Relaxed point defects in PbTiO3 (P4mm)

Each is one defect in a periodic cell, named by the atoms that it adds and removes. Nearby atoms may have rearranged, and its site needn't be the most stable one. Unless it was free, the lattice is the bulk crystal's, which may come from another functional.

One O vacancy (O35Pb12Ti12, charge +2), relaxed in r2SCAN+rVV10:
59
Lattice="-3.875 -7.7499 -4.2124 3.875 -7.7499 4.2124 -7.7499 3.875 4.2124" pbc="T T T"
O -3.85 -5.814 -2.593
Ti -5.787 -5.821 -2.288
O -1.931 -9.711 -0.523
O -5.814 -5.79 -0.501
O -1.944 -1.913 -0.506
Pb -0.127 -11.529 -0.098
Pb -7.644 -3.981 -0.087
Pb -3.84 -11.635 -0.012
Pb -3.903 -7.778 -0.042
Pb -3.909 -3.819 -0.017
Ti -9.702 -1.946 1.352
O -0.008 -9.67 1.536
O -5.786 -7.757 1.543
O -1.938 -7.705 1.533
O -3.832 -5.812 1.543
O -5.796 -3.878 1.547
O -1.931 -11.613 1.578
O -3.88 -9.663 1.556
O -7.742 -5.816 1.577
O -0.038 -5.809 1.55
O -1.934 -3.907 1.563
O -9.686 -3.847 1.63
O -3.876 -1.956 1.588
O -7.78 -1.938 1.627
O -0.016 -1.948 1.569
O -5.813 -0.001 1.615
O -1.931 -0.019 1.602
Ti -5.835 -9.7 1.821
Ti -1.952 -9.654 1.908
Ti -9.69 -5.773 1.898
Ti -5.789 -5.827 1.902
Ti -5.85 -1.934 1.943
Ti -1.936 -5.807 2.044
Ti -1.954 -1.97 1.959
O -5.807 -9.678 3.72
O -1.924 -9.669 3.693
O -5.792 -5.807 3.689
O 1.928 -5.813 3.703
O -5.801 -1.958 3.722
O -5.832 1.939 3.735
O -1.948 -5.832 3.807
O -1.923 -1.949 3.756
Pb 3.738 -7.852 4.127
Pb 0.016 -7.772 4.229
Pb -3.794 -7.674 4.189
Pb -7.705 -3.902 4.184
Pb -3.932 -3.869 4.2
Pb -7.711 0.038 4.197
Pb -3.906 0.007 4.173
O -5.816 -7.78 5.84
O -3.882 -5.805 5.82
O 0.007 -5.804 5.837
O -5.824 -3.88 5.78
O -1.926 -3.859 5.819
O -3.872 -1.929 5.805
O -5.826 0 5.778
Ti -5.825 -5.853 6.13
Ti -5.845 -1.936 6.127
Ti -1.926 -5.802 6.154

One Ti vacancy (O36Pb12Ti11, charge -4), loosely relaxed in r2SCAN+rVV10:
59
Lattice="-3.875 -7.7499 -4.2124 3.875 -7.7499 4.2124 -7.7499 3.875 4.2124" pbc="T T T"
O -4.016 -5.812 -2.603
Ti -5.839 -5.801 -2.249
O -1.939 -9.692 -0.479
O -5.815 -5.81 -0.458
O -1.936 -1.934 -0.473
Pb -3.683 -7.565 -0.186
Pb -0.156 -7.615 -0.151
O -1.936 -5.808 -0.173
Pb -0.188 -4.065 -0.192
Pb -3.712 -4.031 -0.147
Pb -11.479 -3.731 0.127
Pb -7.92 -3.724 0.117
O -3.86 -9.681 1.525
O -5.807 -7.742 1.516
O -3.845 -1.939 1.528
O -1.965 -11.618 1.59
O -0.014 -9.637 1.599
O -1.94 -7.767 1.599
O -7.758 -5.859 1.573
O -3.891 -5.819 1.614
O 0.02 -5.818 1.602
O -9.688 -4.033 1.588
O -5.782 -3.895 1.581
O -1.943 -3.865 1.609
O -0.018 -1.969 1.591
O -7.61 -1.921 1.572
O -5.749 0.012 1.565
O -1.979 0.005 1.599
Ti -5.777 -9.647 1.755
Ti -1.934 -9.704 1.913
Ti -9.72 -5.864 1.936
Ti -5.842 -5.81 1.89
Ti -1.954 -5.83 1.891
Ti -5.78 -1.976 1.887
Ti -1.929 -1.925 1.896
O -5.805 -9.675 3.558
O -5.781 1.936 3.643
O -1.916 -9.68 3.69
O -5.824 -5.797 3.67
O -1.919 -5.802 3.725
O 1.95 -5.804 3.661
O -5.807 -1.945 3.695
O -1.945 -1.94 3.689
Pb -0.023 -7.755 4.179
Pb -3.894 -3.923 4.151
Pb 0.014 -3.906 4.163
Pb -3.928 0.045 4.161
Pb -7.59 -7.893 4.344
Pb -4.019 -7.883 4.321
O -0.005 -5.792 5.722
O -1.914 -3.864 5.713
O -5.794 -3.846 5.728
O -3.865 -1.935 5.718
O -5.805 -0.032 5.719
O -5.8 -7.587 5.803
O -3.869 -5.759 5.777
Ti -1.96 -5.81 6.076
Ti -5.791 -1.94 6.091
Ti -5.842 -5.761 6.151

One Pb vacancy (O36Pb11Ti12, charge -2), relaxed in r2SCAN+rVV10:
59
Lattice="-3.875 -7.7499 -4.2124 3.875 -7.7499 4.2124 -7.7499 3.875 4.2124" pbc="T T T"
O -3.876 -5.725 -2.563
Ti -5.776 -5.86 -2.328
O -1.931 -9.698 -0.534
O -5.828 -5.819 -0.535
O -1.917 -5.803 -0.541
O -1.975 -1.982 -0.497
Pb -3.861 -3.876 -0.055
Pb -3.894 -7.768 -0.032
Pb -7.796 -3.887 -0.031
O -1.931 -7.749 1.529
O -3.88 -5.828 1.536
O -5.829 -3.884 1.541
O -1.953 -3.891 1.532
O -3.889 -1.959 1.531
O -7.738 -1.911 1.538
O -1.951 -11.608 1.554
O -3.884 -9.673 1.56
O 0.006 -9.69 1.557
O -5.805 -7.766 1.556
O -7.743 -5.84 1.554
O 0.005 -5.807 1.557
O -9.6 -3.879 1.643
O -0.004 -2.019 1.643
O -5.788 0.01 1.558
O -2.02 0 1.638
Ti -1.94 -9.697 1.899
Ti -9.74 -5.776 1.883
Ti -5.828 -5.819 1.888
Ti -1.941 -5.801 1.89
Ti -9.733 -1.984 1.879
Ti -5.812 -1.939 1.888
Ti -1.903 -1.898 1.872
Ti -5.836 -9.708 1.953
O -5.775 -9.65 3.721
O -1.936 -9.682 3.678
O -5.803 -5.802 3.668
O -1.938 -5.796 3.668
O 1.893 -5.767 3.724
O -5.802 -1.954 3.67
O -1.956 -1.957 3.665
O -5.767 1.896 3.718
Pb -7.752 -7.783 4.192
Pb -3.897 -7.754 4.195
Pb 0.034 -7.739 4.197
Pb -7.757 -3.877 4.168
Pb -3.872 -3.863 4.202
Pb 0.008 -3.882 4.176
Pb -7.749 0.029 4.183
Pb -3.892 0.006 4.174
O -5.788 -7.73 5.76
O -3.869 -5.81 5.779
O -0.016 -5.786 5.77
O -5.824 -3.875 5.774
O -1.924 -3.87 5.782
O -3.874 -1.94 5.787
O -5.794 -0.023 5.765
Ti -5.796 -5.801 6.162
Ti -1.946 -5.797 6.162
Ti -5.803 -1.945 6.168

One interstitial O atom (O37Pb12Ti12, charge -2), loosely relaxed in r2SCAN+rVV10:
61
Lattice="-3.875 -7.7499 -4.2124 3.875 -7.7499 4.2124 -7.7499 3.875 4.2124" pbc="T T T"
O -3.849 -5.907 -2.573
Ti -5.807 -5.843 -2.286
O -1.918 -7.744 -1.178
O -5.838 -5.85 -0.494
O -1.917 -2.026 -0.486
O -1.937 -9.993 -0.391
O -1.932 -5.487 -0.431
Pb -7.669 -3.883 -0.194
Pb -3.77 -11.581 -0.086
Pb -3.768 -3.914 -0.087
Pb -3.949 -7.708 0.015
Pb -0.018 -3.875 -0.019
O -9.701 -3.896 0.834
O -5.826 -0.052 1.491
O -1.959 -0.014 1.542
O -3.88 -9.68 1.587
O 0.009 -9.672 1.617
O -5.891 -7.695 1.644
O -1.93 -7.735 1.628
O -3.884 -5.779 1.614
O 0.008 -5.803 1.64
O -7.791 -5.715 1.613
O -5.805 -3.871 1.579
O -7.781 -2.013 1.584
O -3.87 -1.929 1.584
O -1.924 -11.669 1.673
O -1.909 -3.836 1.684
O 0.023 -1.853 1.652
Ti -5.834 -9.672 1.89
Ti -1.934 -9.675 1.883
Ti -5.846 -5.79 1.942
Ti -1.953 -5.808 1.942
Ti -5.812 -1.964 1.895
Ti -9.699 -5.539 2.01
Ti -9.69 -2.213 1.976
Ti -1.944 -1.926 1.97
O -5.802 -9.549 3.648
O -5.79 1.747 3.598
O -1.947 -9.679 3.683
O -5.81 -5.779 3.733
O -1.945 -5.814 3.726
O -5.802 -1.912 3.688
O 1.963 -5.738 3.758
O -1.954 -1.904 3.753
Pb -7.752 -7.757 4.182
Pb -3.966 -7.829 4.195
Pb -0.036 -7.794 4.177
Pb -3.905 -3.877 4.231
Pb -3.997 0.072 4.222
Pb -7.675 -3.846 4.255
O -5.808 -7.745 5.783
O -3.875 -5.826 5.776
O 0.011 -5.846 5.768
O -3.884 -1.931 5.799
O -5.8 0 5.823
O -5.731 -3.867 5.894
O -1.958 -3.879 5.858
Ti -5.807 -5.883 6.132
Ti -1.933 -5.836 6.054
Ti -5.815 -1.876 6.17
Pb -3.969 -3.902 8.245

One interstitial O atom (O37Pb12Ti12, charge -1, atomic moments summing to 0.9 μB), loosely relaxed in r2SCAN+rVV10:
61
Lattice="-3.875 -7.7499 -4.2124 3.875 -7.7499 4.2124 -7.7499 3.875 4.2124" pbc="T T T"
O -3.859 -5.876 -2.583
Ti -5.812 -5.831 -2.277
O -1.852 -7.75 -1.367
O -5.831 -5.844 -0.487
O -1.92 -2.017 -0.49
O -1.951 -9.994 -0.416
O -1.961 -5.498 -0.44
Pb -3.823 -11.61 -0.054
Pb -7.646 -3.87 -0.143
Pb -3.809 -3.884 -0.054
Pb -3.941 -7.713 0.001
O -9.727 -3.876 0.916
O -1.939 -7.739 1.537
O -5.822 -0.04 1.534
O -1.947 -0.012 1.543
O -3.879 -9.684 1.579
O 0.008 -9.681 1.608
O -5.861 -7.709 1.622
O -3.886 -5.781 1.61
O 0.006 -5.807 1.624
O -7.784 -5.746 1.602
O -5.822 -3.867 1.582
O -7.775 -1.983 1.59
O -3.876 -1.93 1.6
O 0.017 -1.875 1.643
O -1.935 -11.66 1.673
O -1.914 -3.845 1.685
Ti -5.825 -9.673 1.899
Ti -1.935 -9.679 1.881
Ti -5.833 -5.799 1.942
Ti -1.949 -5.807 1.931
Ti -5.814 -1.95 1.929
Ti -9.697 -5.695 2.003
Ti -9.692 -2.053 1.977
Ti -1.945 -1.933 1.974
O -5.798 1.791 3.647
O -1.954 -9.653 3.676
O -5.798 -9.567 3.661
O -5.815 -5.791 3.732
O -1.941 -5.848 3.714
O 1.956 -5.749 3.743
O -5.808 -1.927 3.717
O -1.951 -1.907 3.754
Pb -7.746 -7.776 4.178
Pb -3.924 -7.81 4.181
Pb -0.046 -7.778 4.189
Pb -3.882 -3.881 4.23
Pb -7.762 0.02 4.198
Pb -3.95 0.058 4.208
Pb -7.643 -3.861 4.255
O -5.809 -7.761 5.788
O -3.877 -5.833 5.786
O 0.005 -5.845 5.789
O -1.957 -3.883 5.841
O -3.884 -1.927 5.803
O -5.801 0.009 5.815
O -5.746 -3.874 5.888
Ti -5.807 -5.874 6.133
Ti -1.937 -5.829 6.1
Ti -5.816 -1.887 6.157
Pb -4.014 -3.892 8.27

One interstitial Ti atom (O36Pb12Ti13, charge +4), loosely relaxed in r2SCAN+rVV10:
61
Lattice="-3.875 -7.7499 -4.2124 3.875 -7.7499 4.2124 -7.7499 3.875 4.2124" pbc="T T T"
O -3.91 -5.874 -2.893
Ti -5.869 -5.721 -2.336
Ti -3.632 -7.521 -2.047
O -2.352 -6.279 -0.953
O -1.852 -9.589 -0.597
O -5.672 -5.677 -0.55
O -1.897 -1.86 -0.544
Pb -0.17 -7.712 -0.131
Pb -3.837 -3.97 -0.063
Pb -7.63 -3.912 -0.131
Pb -3.866 -11.528 -0.034
Pb -3.931 -7.799 0.513
O -9.753 -3.919 1.288
O -1.888 -11.58 1.535
O -7.704 -5.757 1.543
O -0.059 -5.833 1.493
O -5.811 -0.011 1.545
O -0.009 -9.623 1.574
O -5.701 -3.854 1.639
O -1.861 -3.854 1.635
Ti -9.518 -1.795 1.576
O -3.854 -9.699 1.717
O -5.81 -7.725 1.705
O -1.96 -7.726 1.714
O -3.828 -5.814 1.711
O -7.692 -1.962 1.651
O -3.792 -1.836 1.66
Ti -9.602 -5.886 1.821
O 0.032 -1.732 1.754
O -1.72 0.042 1.792
Ti -5.731 -1.926 1.949
Ti -5.849 -9.718 1.999
Ti -1.869 -9.691 2.011
Ti -5.821 -5.736 2.012
Ti -1.932 -1.963 2.028
Ti -1.885 -5.747 2.081
O 1.801 -5.811 3.688
O -5.732 -1.861 3.738
O -5.889 1.781 3.728
O -1.828 -9.762 3.782
O -5.755 -9.618 3.793
O -5.842 -5.766 3.784
O -1.849 -5.748 3.844
O -1.968 -1.997 3.826
Pb -7.835 -7.699 4.044
Pb -3.931 -3.828 4.128
Pb -7.716 0.036 4.081
Pb -3.806 -0.043 4.147
Pb 0.056 -7.806 4.156
Pb -3.756 -7.622 4.165
O -5.81 -7.72 5.847
O -3.865 -5.777 5.807
O -5.757 -3.842 5.825
O -5.869 0.007 5.81
O 0.02 -5.826 5.903
O -3.882 -1.912 5.928
O -1.929 -3.872 5.979
Ti -1.906 -5.86 6.145
Ti -5.881 -5.793 6.072
Ti -5.91 -1.927 6.111
Pb -3.975 -3.969 7.689

One interstitial Ti atom (O36Pb12Ti13, charge +3, atomic moments summing to 0.9 μB), loosely relaxed in r2SCAN+rVV10:
61
Lattice="-3.875 -7.7499 -4.2124 3.875 -7.7499 4.2124 -7.7499 3.875 4.2124" pbc="T T T"
O -3.926 -5.801 -2.865
Ti -5.852 -5.734 -2.322
Ti -3.601 -7.498 -2.038
O -2.297 -6.24 -0.87
O -1.852 -9.599 -0.585
O -5.684 -5.682 -0.528
O -1.886 -1.867 -0.544
Pb -0.185 -7.703 -0.13
Pb -7.638 -3.912 -0.126
Pb -3.862 -11.534 -0.025
Pb -3.831 -3.969 -0.05
Pb -3.928 -7.796 0.506
O -9.679 -3.939 1.304
O -1.904 -11.575 1.542
O -7.697 -5.777 1.548
O -0.058 -5.832 1.494
O -5.8 -0.004 1.535
O -0.009 -9.624 1.586
O -5.696 -3.859 1.645
O -1.865 -3.854 1.627
O -7.688 -1.955 1.626
Ti -9.585 -1.857 1.599
O -3.792 -1.84 1.648
O -3.856 -9.697 1.723
O -5.81 -7.725 1.708
O -1.956 -7.73 1.72
O -3.831 -5.815 1.718
O 0.04 -1.756 1.718
Ti -9.615 -5.872 1.82
O -1.737 0.05 1.754
Ti -5.767 -1.93 1.931
Ti -5.851 -9.718 1.993
Ti -1.87 -9.696 2.014
Ti -5.828 -5.742 2.013
Ti -1.925 -1.943 2.018
Ti -1.891 -5.751 2.075
O 1.809 -5.792 3.678
O -5.744 -1.865 3.725
O -5.874 1.784 3.713
O -1.83 -9.762 3.785
O -5.769 -9.622 3.778
O -5.842 -5.766 3.788
O -1.846 -5.739 3.836
O -1.962 -1.988 3.815
Pb -7.842 -7.701 4.051
Pb -3.942 -3.828 4.123
Pb -7.727 0.043 4.091
Pb -3.823 -0.045 4.147
Pb 0.061 -7.807 4.168
Pb -3.794 -7.666 4.201
O -5.795 -7.717 5.836
O -3.858 -5.764 5.806
O -5.746 -3.842 5.831
O -5.855 0.003 5.788
O 0.022 -5.811 5.884
O -3.885 -1.909 5.906
O -1.929 -3.871 5.965
Ti -1.899 -5.856 6.13
Ti -5.876 -5.824 6.065
Ti -5.906 -1.926 6.101
Pb -3.988 -3.981 7.695

One interstitial Pb atom (O36Pb13Ti12, charge +4), loosely relaxed in r2SCAN+rVV10:
61
Lattice="-3.875 -7.7499 -4.2124 3.875 -7.7499 4.2124 -7.7499 3.875 4.2124" pbc="T T T"
O -3.856 -5.759 -2.651
Ti -5.903 -5.72 -2.384
Pb -3.818 -7.74 -1.755
O -1.942 -9.688 -0.619
O -5.759 -5.828 -0.591
O -1.934 -5.809 -0.601
O -1.948 -1.942 -0.537
Pb -3.895 -11.464 -0.107
Pb -0.133 -7.697 -0.127
Pb -3.876 -4.031 -0.148
Pb -7.742 -3.88 -0.108
Pb -3.901 -7.722 0.859
O 0.026 -1.921 1.475
O -1.891 0.019 1.491
O -1.912 -11.581 1.58
O -0.008 -9.625 1.584
O -7.702 -5.819 1.553
O 0.009 -5.823 1.577
O -9.61 -3.869 1.553
O -5.793 -3.865 1.587
O -1.9 -3.886 1.559
O -7.703 -1.89 1.551
O -3.864 -1.907 1.593
O -5.791 0.012 1.567
O -3.86 -9.695 1.715
O -5.832 -7.723 1.747
O -1.919 -7.724 1.702
O -3.861 -5.754 1.72
Ti -9.579 -5.931 1.797
Ti -2.024 -2.021 1.81
Ti -9.575 -1.819 1.805
Ti -5.778 -1.938 1.909
Ti -5.882 -9.756 2.047
Ti -1.841 -9.74 2.021
Ti -5.88 -5.683 2.036
Ti -1.826 -5.717 2.021
O -1.864 -1.887 3.605
O 1.944 -5.72 3.704
O -5.794 -1.957 3.699
O -5.763 1.925 3.702
O -5.831 -9.706 3.807
O -1.845 -9.727 3.779
O -5.856 -5.669 3.806
O -1.859 -5.726 3.784
Pb -7.792 -7.775 4.083
Pb -0.003 -7.756 4.11
Pb -3.911 -3.84 4.143
Pb -3.754 -0.057 4.076
Pb -7.7 -0.037 4.057
Pb -3.798 -7.667 4.257
O -5.785 -7.698 5.742
O -5.797 -0.023 5.718
O -3.852 -5.77 5.832
O 0.008 -5.793 5.791
O -3.853 -1.902 5.834
O -5.725 -3.843 5.894
O -1.916 -3.849 5.873
Ti -5.873 -5.795 6.076
Ti -1.89 -5.827 6.119
Ti -5.83 -1.921 6.129
Pb -3.986 -4.043 7.796

One interstitial Pb atom (O36Pb13Ti12, charge +2), loosely relaxed in r2SCAN+rVV10:
61
Lattice="-3.875 -7.7499 -4.2124 3.875 -7.7499 4.2124 -7.7499 3.875 4.2124" pbc="T T T"
O -3.868 -5.811 -2.572
Ti -5.751 -5.762 -2.061
O -5.738 -7.738 -1.894
O -1.912 -2.215 -0.691
O -1.914 -9.707 -0.432
O -1.922 -5.739 -0.42
O -5.795 -5.587 -0.303
Pb -3.819 -7.671 -0.067
Pb -7.716 -7.608 -0.078
Pb -3.797 -3.708 -0.016
Pb -7.507 -3.76 0.055
O -3.826 -9.653 1.546
O 0.023 -9.684 1.529
O -5.735 -7.703 1.532
O 0.031 -5.781 1.55
O -5.762 -0.028 1.543
O -1.908 -11.646 1.602
O -1.855 -7.728 1.632
O -3.832 -5.77 1.626
O -1.878 -3.831 1.645
O 0.005 -1.889 1.622
Ti -1.946 -9.783 1.738
O -7.708 -5.776 1.671
O -9.603 -3.845 1.656
O -5.765 -3.813 1.721
O -7.695 -1.901 1.663
O -3.778 -1.902 1.65
Ti -5.744 -9.596 1.751
Ti -1.939 -5.707 1.831
Ti -9.664 -5.799 1.997
Ti -5.777 -5.765 1.952
Ti -9.663 -1.918 2.013
Ti -5.734 -1.914 2.034
Ti -1.885 -1.935 2.172
O 1.97 -5.511 3.533
O -1.93 -9.754 3.629
O -5.709 -9.643 3.63
O -1.86 -5.778 3.702
O -5.711 1.905 3.653
Pb -6.858 -11.605 3.846
Pb -0.72 -7.821 3.762
O -5.736 -5.843 3.754
O -5.732 -1.875 3.805
O -1.895 -2.13 3.918
Pb -7.746 -7.892 4.086
Pb -4 -7.842 4.141
Pb 2.026 -7.725 4.133
Pb 0.083 -4.029 4.109
Pb -7.763 0.169 4.124
Pb -7.729 -3.85 4.179
Pb -3.82 -3.925 4.211
O -5.782 -7.816 5.693
O -5.775 0.099 5.738
O 0.123 -5.855 5.795
O -3.804 -5.848 5.773
O -3.815 -1.904 5.81
Ti -5.797 -5.889 5.923
O -5.766 -3.872 5.863
O -1.906 -3.912 5.895
Ti -5.785 -1.81 5.92
Ti -1.829 -5.871 6.033

One interstitial Pb atom (O36Pb13Ti12, charge +3, atomic moments summing to 0.9 μB), loosely relaxed in r2SCAN+rVV10:
61
Lattice="-3.875 -7.7499 -4.2124 3.875 -7.7499 4.2124 -7.7499 3.875 4.2124" pbc="T T T"
O -3.856 -5.802 -2.578
O -5.761 -7.737 -2.138
Ti -5.752 -5.746 -2.098
O -1.908 -2.146 -0.649
O -1.911 -9.666 -0.421
O -1.927 -5.791 -0.407
O -5.778 -5.663 -0.332
Pb -3.83 -7.664 -0.058
Pb -7.709 -7.593 -0.067
Pb -3.809 -3.721 -0.013
Pb -7.497 -3.774 0.053
O 0.033 -9.683 1.546
O -5.766 -0.027 1.54
O -1.903 -11.634 1.608
O -3.826 -9.653 1.56
O -5.743 -7.705 1.57
O -3.829 -5.782 1.639
O 0.039 -5.776 1.562
O -9.608 -3.852 1.62
O -1.88 -3.84 1.65
O -3.799 -1.923 1.65
O 0.017 -1.909 1.628
Ti -1.943 -9.763 1.747
O -1.839 -7.73 1.675
O -7.705 -5.776 1.66
O -5.758 -3.827 1.704
O -7.698 -1.916 1.665
Ti -5.751 -9.592 1.752
Ti -1.937 -5.722 1.842
Ti -9.671 -5.791 2.006
Ti -5.779 -5.772 1.967
Ti -9.661 -1.925 2.022
Ti -5.734 -1.924 2.036
Ti -1.892 -1.957 2.136
O -5.726 -9.665 3.647
O -1.906 -9.724 3.647
O 1.964 -5.564 3.568
O -1.846 -5.802 3.72
O -5.735 1.92 3.668
Pb -0.705 -7.824 3.81
O -5.744 -5.837 3.773
O -5.734 -1.877 3.813
Pb -6.84 -11.599 3.861
O -1.889 -2.051 3.895
Pb 2.052 -7.722 4.023
Pb -7.747 -7.896 4.094
Pb -3.986 -7.853 4.147
Pb 0.072 -4.015 4.117
Pb -7.766 0.18 4.125
Pb -7.731 -3.851 4.179
Pb -3.823 -3.92 4.211
O -5.775 -7.808 5.744
O -3.814 -5.844 5.777
O 0.096 -5.823 5.808
O -5.763 -3.869 5.842
O -3.819 -1.903 5.813
O -5.761 0.089 5.766
Ti -5.796 -5.902 5.902
O -1.925 -3.9 5.901
Ti -5.789 -1.796 5.895
Ti -1.831 -5.861 6.034

O in place of one Ti atom (O37Pb12Ti11, charge +2), loosely relaxed in r2SCAN+rVV10:
60
Lattice="-3.875 -7.7499 -4.2124 3.875 -7.7499 4.2124 -7.7499 3.875 4.2124" pbc="T T T"
O -4.008 -5.73 -2.554
Ti -5.876 -5.837 -2.237
O -1.18 -5.871 -0.773
O -1.454 -10.094 -0.489
O -5.878 -5.77 -0.468
O -1.85 -1.894 -0.336
Pb -3.848 -7.742 -0.075
Pb -3.869 -3.911 -0.067
Pb -3.871 -11.586 0.017
Pb -7.87 -3.977 -0.049
Pb -11.438 -3.663 0.176
Pb -0.015 -11.7 0.383
O -5.782 -7.756 1.318
O -7.742 -5.93 1.361
O -7.914 -1.9 1.433
O -1.934 -7.727 1.477
O -3.858 -5.829 1.473
O -5.901 -3.884 1.481
O -1.965 -3.949 1.495
O -3.883 -9.633 1.552
O -9.664 -4.154 1.625
O -3.889 -1.986 1.575
O -5.838 -0.01 1.596
O -1.946 -11.565 1.695
Ti -5.854 -5.835 1.733
O -0.008 -5.804 1.705
O -1.942 -0.013 1.675
Ti -5.922 -9.628 1.776
O -0.027 -9.589 1.767
O 0.045 -2.097 1.757
Ti -5.757 -1.946 1.842
Ti -9.581 -5.951 1.92
Ti -1.862 -1.98 1.891
Ti -2.004 -9.638 2.04
Ti -1.915 -5.823 2.017
O -9.116 -1.952 2.15
O -6.214 -9.274 3.536
O -6.026 -5.902 3.544
O -5.947 -2.04 3.605
O 2.146 -5.553 3.691
O -1.968 -2.061 3.684
O -5.892 1.892 3.666
O -2.069 -9.604 3.812
O -2.001 -5.809 3.779
Pb -3.903 -0.051 3.98
Pb -4.194 -7.641 4.146
Pb -3.917 -3.843 4.12
Pb -0.051 -7.747 4.239
Pb -7.686 -4.056 4.23
Pb -7.68 0.071 4.189
O -3.93 -1.947 5.582
O -5.808 -0.077 5.575
O -5.941 -7.495 5.726
O -3.935 -5.793 5.775
O -0.037 -5.793 5.758
O -5.839 -3.846 5.781
O -1.958 -3.837 5.858
Ti -2.012 -5.8 6.086
Ti -5.822 -1.91 6.132
Ti -5.793 -5.692 6.316

O in place of one Ti atom (O37Pb12Ti11, charge -2, atomic moments summing to 1.7 μB), loosely relaxed in r2SCAN+rVV10:
60
Lattice="-3.875 -7.7499 -4.2124 3.875 -7.7499 4.2124 -7.7499 3.875 4.2124" pbc="T T T"
O -4.041 -5.818 -2.677
Ti -5.838 -5.8 -2.252
O -1.833 -6.338 -1.195
O -1.931 -9.672 -0.478
O -5.84 -5.82 -0.461
O -1.937 -1.953 -0.451
O -1.961 -5.367 -0.424
Pb -3.933 -7.797 -0.069
Pb -4.008 -3.766 -0.084
Pb -7.904 -3.732 0.031
Pb -11.528 -3.733 0.087
O -9.696 -4.114 1.383
O -3.87 -9.647 1.503
O -5.783 -7.753 1.506
O -1.942 -7.7 1.463
O -3.849 -5.825 1.488
O -0.04 -5.815 1.51
O -5.759 -3.874 1.539
O -3.865 -1.956 1.514
O -7.609 -1.943 1.482
O -1.971 -11.595 1.583
O 0.013 -9.607 1.561
O -7.73 -5.878 1.584
O -1.972 -3.885 1.634
O -0.014 -2.01 1.592
O -5.761 0 1.556
O -2 -0.009 1.609
Ti -5.837 -9.706 1.784
Ti -1.931 -9.652 1.838
Ti -5.806 -5.808 1.835
Ti -9.654 -5.851 1.942
Ti -5.822 -1.922 1.919
Ti -1.937 -1.949 1.891
Ti -1.952 -5.798 1.97
O -5.807 -9.688 3.566
O -1.874 -9.655 3.623
O 1.862 -5.796 3.632
O -5.78 -5.734 3.623
O -5.814 1.814 3.632
O -1.944 -5.832 3.738
O -5.802 -1.943 3.71
O -1.943 -1.919 3.694
Pb -3.909 -3.911 4.138
Pb -3.89 0.033 4.129
Pb -7.667 0.124 4.149
Pb 0.017 -7.748 4.172
Pb -7.661 -3.976 4.162
Pb 0.062 -3.897 4.157
Pb -7.602 -7.907 4.321
Pb -4.035 -7.896 4.281
O -5.806 -7.583 5.737
O -0.014 -5.796 5.72
O -5.815 -3.857 5.715
O -1.907 -3.876 5.734
O -3.89 -1.933 5.749
O -5.825 -0.027 5.712
O -3.866 -5.752 5.79
Ti -1.943 -5.825 6.065
Ti -5.837 -1.94 6.068
Ti -5.786 -5.805 6.18

O in place of one Ti atom (O37Pb12Ti11, charge -4), loosely relaxed in r2SCAN+rVV10:
60
Lattice="-3.875 -7.7499 -4.2124 3.875 -7.7499 4.2124 -7.7499 3.875 4.2124" pbc="T T T"
O -4.052 -5.812 -2.708
Ti -5.846 -5.797 -2.294
O -1.93 -6.404 -1.003
O -1.934 -9.673 -0.5
O -5.835 -5.824 -0.493
O -1.925 -2.021 -0.475
Pb -3.78 -7.654 -0.215
Pb -3.904 -3.878 -0.171
O -1.934 -5.256 -0.091
Pb -11.511 -3.735 0.077
Pb -7.914 -3.724 0.06
O -9.704 -4.102 1.426
O -3.875 -9.67 1.51
O -1.937 -7.722 1.488
O -3.881 -5.858 1.542
O -3.849 -1.968 1.481
O -7.576 -1.931 1.498
O -1.966 -11.595 1.564
O -0.001 -9.643 1.581
O -5.845 -7.747 1.568
O 0.004 -5.85 1.553
O -7.742 -5.846 1.583
O -5.759 -3.894 1.551
O -0.029 -1.994 1.579
O -5.716 -0.005 1.557
O -2.001 0.002 1.562
Ti -5.805 -9.663 1.761
Ti -1.941 -9.659 1.84
O -1.952 -3.855 1.815
Ti -9.682 -5.872 1.906
Ti -5.808 -5.816 1.878
Ti -1.958 -5.789 1.92
Ti -5.789 -1.958 1.89
Ti -1.946 -1.94 1.906
O -5.807 -9.716 3.553
O -1.898 -9.631 3.618
O 1.883 -5.779 3.637
O -5.763 1.898 3.604
O -1.928 -5.866 3.732
O -5.759 -5.771 3.652
O -5.779 -1.963 3.698
O -1.996 -1.865 3.702
Pb -7.845 -3.809 4.019
Pb -7.769 0.025 4.038
Pb -0.014 -7.751 4.146
Pb 0.03 -3.894 4.143
Pb -3.912 -3.909 4.155
Pb -3.884 0.035 4.151
Pb -7.595 -7.905 4.302
Pb -4.022 -7.889 4.281
O -5.805 -7.598 5.718
O -0.008 -5.778 5.683
O -1.925 -3.872 5.683
O -3.88 -1.929 5.735
O -5.813 -0.032 5.705
O -3.855 -5.807 5.778
O -5.744 -3.87 5.785
Ti -1.947 -5.82 6.037
Ti -5.835 -5.806 6.139
Ti -5.826 -1.964 6.067
